Relaxed surfaces of Nb5As4 (I4/m)

Miller indices refer to the conventional cell with roughly a = 9.8 Å, c = 3.5 Å. A slab's termination, or an adsorbate's site, needn't be the most stable one. Unless it was free, the lattice is the bulk crystal's, which may come from another functional.

A (110) slab (8 As and 10 Nb atoms), relaxed in r2SCAN:
18
Lattice="3.4696 0 0 1.7348 7.0015 0 0 0 26.4535" pbc="T T F"
As 1.735 5.424 7.404
Nb 1.735 0.387 7.634
As 3.47 2.3 8.118
Nb 3.47 4.636 9.271
Nb 1.735 6.968 9.72
Nb 1.735 2.264 10.178
As 1.735 4.638 11.31
Nb 3.47 6.521 11.993
As 3.47 1.55 12.058
As 3.47 5.452 14.395
Nb 3.47 0.481 14.461
As 1.735 2.364 15.144
Nb 1.735 4.737 16.275
Nb 1.735 0.033 16.734
Nb 3.47 2.366 17.182
As 3.47 4.702 18.335
Nb 1.735 6.614 18.819
As 1.735 1.578 19.05

A (110) slab with H added as an adsorbate (16 As, 1 H and 20 Nb atoms), relaxed in r2SCAN with the first 24 atoms held:
37
Lattice="6.9393 0 0 1.7348 7.0015 0 0 0 26.4535" pbc="T T F"
As 1.735 5.424 6.154
As 5.204 5.424 6.154
Nb 1.735 0.387 6.384
Nb 5.204 0.387 6.384
As 3.47 2.3 6.868
As 6.939 2.3 6.868
Nb 3.47 4.636 8.021
Nb 6.939 4.636 8.021
Nb 1.735 6.968 8.47
Nb 5.204 6.968 8.47
Nb 1.735 2.264 8.928
Nb 5.204 2.264 8.928
As 1.735 4.638 10.06
As 5.204 4.638 10.06
Nb 3.47 6.521 10.743
Nb 6.939 6.521 10.743
As 3.47 1.55 10.808
As 6.939 1.55 10.808
As 3.47 5.452 13.145
As 6.939 5.452 13.145
Nb 3.47 0.481 13.211
Nb 6.939 0.481 13.211
As 1.735 2.364 13.894
As 5.204 2.364 13.894
Nb 1.696 4.747 15.013
Nb 5.238 4.743 15.024
Nb 1.724 0.033 15.518
Nb 5.214 0.024 15.48
Nb 3.502 2.301 15.918
Nb 6.909 2.368 15.926
As 3.469 4.625 16.977
As 6.935 4.757 17.118
Nb 1.864 6.585 17.691
Nb 5.074 6.601 17.682
As 5.213 1.482 17.823
As 1.725 1.716 17.768
H 3.47 6.39 18.805

A (110) slab with H added as an adsorbate (16 As, 1 H and 20 Nb atoms), relaxed in r2SCAN with the first 24 atoms held:
37
Lattice="6.9393 0 0 1.7348 7.0015 0 0 0 26.4535" pbc="T T F"
As 1.735 5.424 6.154
As 5.204 5.424 6.154
Nb 1.735 0.387 6.384
Nb 5.204 0.387 6.384
As 3.47 2.3 6.868
As 6.939 2.3 6.868
Nb 3.47 4.636 8.021
Nb 6.939 4.636 8.021
Nb 1.735 6.968 8.47
Nb 5.204 6.968 8.47
Nb 1.735 2.264 8.928
Nb 5.204 2.264 8.928
As 1.735 4.638 10.06
As 5.204 4.638 10.06
Nb 3.47 6.521 10.743
Nb 6.939 6.521 10.743
As 3.47 1.55 10.808
As 6.939 1.55 10.808
As 3.47 5.452 13.145
As 6.939 5.452 13.145
Nb 3.47 0.481 13.211
Nb 6.939 0.481 13.211
As 1.735 2.364 13.894
As 5.204 2.364 13.894
Nb 1.733 4.74 15.022
Nb 5.205 4.75 15.042
Nb 1.72 0.025 15.463
Nb 5.219 0.026 15.464
Nb 3.471 2.35 15.935
Nb 6.938 2.342 15.937
As 3.469 4.709 17.079
As 6.939 4.707 17.082
Nb 1.734 6.593 17.581
Nb 5.205 6.565 17.747
As 1.748 1.538 17.78
As 5.19 1.538 17.785
H 5.196 5.76 19.353

A (110) slab with S added as an adsorbate (16 As, 20 Nb and 1 S atoms), relaxed in r2SCAN with the first 24 atoms held:
37
Lattice="6.9393 0 0 1.7348 7.0015 0 0 0 26.4535" pbc="T T F"
As 1.735 5.424 6.154
As 5.204 5.424 6.154
Nb 1.735 0.387 6.384
Nb 5.204 0.387 6.384
As 3.47 2.3 6.868
As 6.939 2.3 6.868
Nb 3.47 4.636 8.021
Nb 6.939 4.636 8.021
Nb 1.735 6.968 8.47
Nb 5.204 6.968 8.47
Nb 1.735 2.264 8.928
Nb 5.204 2.264 8.928
As 1.735 4.638 10.06
As 5.204 4.638 10.06
Nb 3.47 6.521 10.743
Nb 6.939 6.521 10.743
As 3.47 1.55 10.808
As 6.939 1.55 10.808
As 3.47 5.452 13.145
As 6.939 5.452 13.145
Nb 3.47 0.481 13.211
Nb 6.939 0.481 13.211
As 1.735 2.364 13.894
As 5.204 2.364 13.894
Nb 1.744 4.744 15.025
Nb 5.189 4.739 15.032
Nb 1.742 0.013 15.455
Nb 5.196 0.048 15.513
Nb 3.433 2.344 15.94
Nb 6.979 2.309 15.936
As 6.947 4.677 17.019
As 3.46 4.739 17.114
Nb 1.674 6.592 17.656
Nb 5.262 6.579 17.663
As 1.741 1.483 17.798
As 5.203 1.867 17.763
S 5.204 0.299 19.425

A (110) slab with S added as an adsorbate (16 As, 20 Nb and 1 S atoms), relaxed in r2SCAN with the first 24 atoms held:
37
Lattice="6.9393 0 0 1.7348 7.0015 0 0 0 26.4535" pbc="T T F"
As 1.735 5.424 6.154
As 5.204 5.424 6.154
Nb 1.735 0.387 6.384
Nb 5.204 0.387 6.384
As 3.47 2.3 6.868
As 6.939 2.3 6.868
Nb 3.47 4.636 8.021
Nb 6.939 4.636 8.021
Nb 1.735 6.968 8.47
Nb 5.204 6.968 8.47
Nb 1.735 2.264 8.928
Nb 5.204 2.264 8.928
As 1.735 4.638 10.06
As 5.204 4.638 10.06
Nb 3.47 6.521 10.743
Nb 6.939 6.521 10.743
As 3.47 1.55 10.808
As 6.939 1.55 10.808
As 3.47 5.452 13.145
As 6.939 5.452 13.145
Nb 3.47 0.481 13.211
Nb 6.939 0.481 13.211
As 1.735 2.364 13.894
As 5.204 2.364 13.894
Nb 1.695 4.756 15.003
Nb 5.241 4.753 15.015
Nb 1.725 0.021 15.522
Nb 5.213 0.017 15.481
Nb 3.493 2.27 15.931
Nb 6.922 2.333 15.922
As 3.468 4.64 16.915
As 6.935 4.757 17.123
As 5.21 1.425 17.843
As 1.724 1.68 17.753
Nb 1.847 6.536 17.836
Nb 5.09 6.549 17.833
S 3.471 6.078 19.608

A (110) slab with S added as an adsorbate (16 As, 20 Nb and 1 S atoms), relaxed in r2SCAN with the first 24 atoms held:
37
Lattice="6.9393 0 0 1.7348 7.0015 0 0 0 26.4535" pbc="T T F"
As 1.735 5.424 6.154
As 5.204 5.424 6.154
Nb 1.735 0.387 6.384
Nb 5.204 0.387 6.384
As 3.47 2.3 6.868
As 6.939 2.3 6.868
Nb 3.47 4.636 8.021
Nb 6.939 4.636 8.021
Nb 1.735 6.968 8.47
Nb 5.204 6.968 8.47
Nb 1.735 2.264 8.928
Nb 5.204 2.264 8.928
As 1.735 4.638 10.06
As 5.204 4.638 10.06
Nb 3.47 6.521 10.743
Nb 6.939 6.521 10.743
As 3.47 1.55 10.808
As 6.939 1.55 10.808
As 3.47 5.452 13.145
As 6.939 5.452 13.145
Nb 3.47 0.481 13.211
Nb 6.939 0.481 13.211
As 1.735 2.364 13.894
As 5.204 2.364 13.894
Nb 1.739 4.745 15.039
Nb 5.201 4.738 15.017
Nb 1.757 0.024 15.47
Nb 5.181 0.021 15.466
Nb 3.469 2.323 15.923
Nb 6.939 2.299 15.957
As 6.94 4.714 17.05
As 3.471 4.711 17.058
Nb 5.207 6.593 17.62
As 1.724 1.533 17.801
As 5.217 1.533 17.793
Nb 1.732 6.512 17.966
S 1.73 6.001 20.083

A (110) slab (16 As and 20 Nb atoms), relaxed in HSE06+D4 with the first 24 atoms held:
36
Lattice="6.9393 0 0 1.7348 7.0015 0 0 0 26.4535" pbc="T T F"
As 1.735 5.424 6.154
As 5.204 5.424 6.154
Nb 1.735 0.387 6.384
Nb 5.204 0.387 6.384
As 3.47 2.3 6.868
As 6.939 2.3 6.868
Nb 3.47 4.636 8.021
Nb 6.939 4.636 8.021
Nb 1.735 6.968 8.47
Nb 5.204 6.968 8.47
Nb 1.735 2.264 8.928
Nb 5.204 2.264 8.928
As 1.735 4.638 10.06
As 5.204 4.638 10.06
Nb 3.47 6.521 10.743
Nb 6.939 6.521 10.743
As 3.47 1.55 10.808
As 6.939 1.55 10.808
As 3.47 5.452 13.145
As 6.939 5.452 13.145
Nb 3.47 0.481 13.211
Nb 6.939 0.481 13.211
As 1.735 2.364 13.894
As 5.204 2.364 13.894
Nb 1.736 4.73 15.002
Nb 5.206 4.73 15.002
Nb 1.735 0.039 15.446
Nb 5.205 0.039 15.446
Nb 3.468 2.385 15.89
Nb 6.938 2.385 15.89
As 3.47 4.718 17.028
As 6.939 4.718 17.028
Nb 1.734 6.627 17.504
Nb 5.204 6.627 17.504
As 1.734 1.585 17.72
As 5.204 1.585 17.72

A (110) slab with H added as an adsorbate (16 As, 1 H and 20 Nb atoms), relaxed in HSE06+D4 with the first 24 atoms held:
37
Lattice="6.9393 0 0 1.7348 7.0015 0 0 0 26.4535" pbc="T T F"
As 1.735 5.424 6.154
As 5.204 5.424 6.154
Nb 1.735 0.387 6.384
Nb 5.204 0.387 6.384
As 3.47 2.3 6.868
As 6.939 2.3 6.868
Nb 3.47 4.636 8.021
Nb 6.939 4.636 8.021
Nb 1.735 6.968 8.47
Nb 5.204 6.968 8.47
Nb 1.735 2.264 8.928
Nb 5.204 2.264 8.928
As 1.735 4.638 10.06
As 5.204 4.638 10.06
Nb 3.47 6.521 10.743
Nb 6.939 6.521 10.743
As 3.47 1.55 10.808
As 6.939 1.55 10.808
As 3.47 5.452 13.145
As 6.939 5.452 13.145
Nb 3.47 0.481 13.211
Nb 6.939 0.481 13.211
As 1.735 2.364 13.894
As 5.204 2.364 13.894
Nb 1.699 4.741 14.988
Nb 5.242 4.732 15
Nb 5.213 0.029 15.439
Nb 1.73 0.041 15.487
Nb 3.499 2.322 15.869
Nb 6.909 2.388 15.88
As 3.471 4.646 16.918
As 6.934 4.771 17.057
Nb 1.867 6.597 17.622
Nb 5.075 6.614 17.625
As 5.212 1.488 17.741
As 1.726 1.722 17.701
H 3.468 6.398 18.709

A (110) slab with S added as an adsorbate (16 As, 20 Nb and 1 S atoms), relaxed in HSE06+D4 with the first 24 atoms held:
37
Lattice="6.9393 0 0 1.7348 7.0015 0 0 0 26.4535" pbc="T T F"
As 1.735 5.424 6.154
As 5.204 5.424 6.154
Nb 1.735 0.387 6.384
Nb 5.204 0.387 6.384
As 3.47 2.3 6.868
As 6.939 2.3 6.868
Nb 3.47 4.636 8.021
Nb 6.939 4.636 8.021
Nb 1.735 6.968 8.47
Nb 5.204 6.968 8.47
Nb 1.735 2.264 8.928
Nb 5.204 2.264 8.928
As 1.735 4.638 10.06
As 5.204 4.638 10.06
Nb 3.47 6.521 10.743
Nb 6.939 6.521 10.743
As 3.47 1.55 10.808
As 6.939 1.55 10.808
As 3.47 5.452 13.145
As 6.939 5.452 13.145
Nb 3.47 0.481 13.211
Nb 6.939 0.481 13.211
As 1.735 2.364 13.894
As 5.204 2.364 13.894
Nb 1.749 4.733 15.008
Nb 5.189 4.729 15.009
Nb 1.741 0.015 15.417
Nb 5.196 0.056 15.48
Nb 6.979 2.335 15.887
Nb 3.426 2.365 15.896
As 6.944 4.693 16.974
As 3.461 4.754 17.051
Nb 1.666 6.603 17.587
Nb 5.271 6.588 17.595
As 1.739 1.487 17.717
As 5.201 1.89 17.686
S 5.201 0.359 19.333
